Relaxed crystal structures

PtO2 (P-3m1), relaxed in vdW-DF3-opt2:
{"group": "P-3m1", "cell": {"a": 3.145, "c": 4.083}, "sites": [["Pt", "1a", 0, 0, 0], ["O", "2d", "1/3", "2/3", 0.2289]]}

CaPtO3 (Cmcm), relaxed in vdW-DF3-opt2:
{"group": "Cmcm", "cell": {"a": 3.156, "b": 9.853, "c": 7.362}, "sites": [["Ca", "4c", 0, 0.2493, 0.25], ["Pt", "4a", 0, 0, 0], ["O", "4c", 0, 0.9154, 0.25], ["O", "8f", 0.5, 0.1293, 0.0469]]}

BaPtO3 (P63/mmc), relaxed in vdW-DF3-opt2:
{"group": "P6_3/mmc", "cell": {"a": 5.635, "c": 5.52}, "sites": [["Ba", "2d", "1/3", "2/3", 0.75], ["Pt", "2a", 0, 0, 0], ["O", "6h", 0.1545, 0.309, 0.25]]}

SrPtO3 (Cmcm), relaxed in vdW-DF3-opt2:
{"group": "Cmcm", "cell": {"a": 3.223, "b": 10.232, "c": 7.575}, "sites": [["Sr", "4c", 0, 0.2479, 0.25], ["Pt", "4a", 0, 0, 0], ["O", "4c", 0, 0.9261, 0.25], ["O", "8f", 0.5, 0.1225, 0.0436]]}

RaPtO3 (P63mc), relaxed in vdW-DF3-opt2:
{"group": "P6_3mc", "cell": {"a": 5.794, "c": 5.589}, "sites": [["Ra", "2b", "1/3", "2/3", 0.686], ["Pt", "2a", 0, 0, 0.0453], ["O", "6c", 0.149, 0.851, 0.2965]]}

CaPtO3 (R-3), relaxed in vdW-DF3-opt2:
{"group": "R-3", "cell": {"a": 5.46, "c": 14.834}, "sites": [["Ca", "6c", 0, 0, 0.3628], ["Pt", "6c", 0, 0, 0.1609], ["O", "18f", 0.3168, 0.026, 0.2398]]}

RaPtO3 (C2/m), relaxed in vdW-DF3-opt2:
{"group": "C2/m", "cell": {"a": 10.18, "b": 5.773, "c": 5.571, "beta": 101.23}, "sites": [["Ra", "4i", 0.3315, 0, 0.7643], ["Pt", "2a", 0, 0, 0], ["Pt", "2c", 0, 0, 0.5], ["O", "4i", 0.1503, 0, 0.3048], ["O", "8j", 0.9241, 0.2248, 0.2212]]}

BaPtO3 (Pm-3m), relaxed in vdW-DF3-opt2:
{"group": "Pm-3m", "cell": {"a": 4.082}, "sites": [["Ba", "1b", 0.5, 0.5, 0.5], ["Pt", "1a", 0, 0, 0], ["O", "3d", 0.5, 0, 0]]}
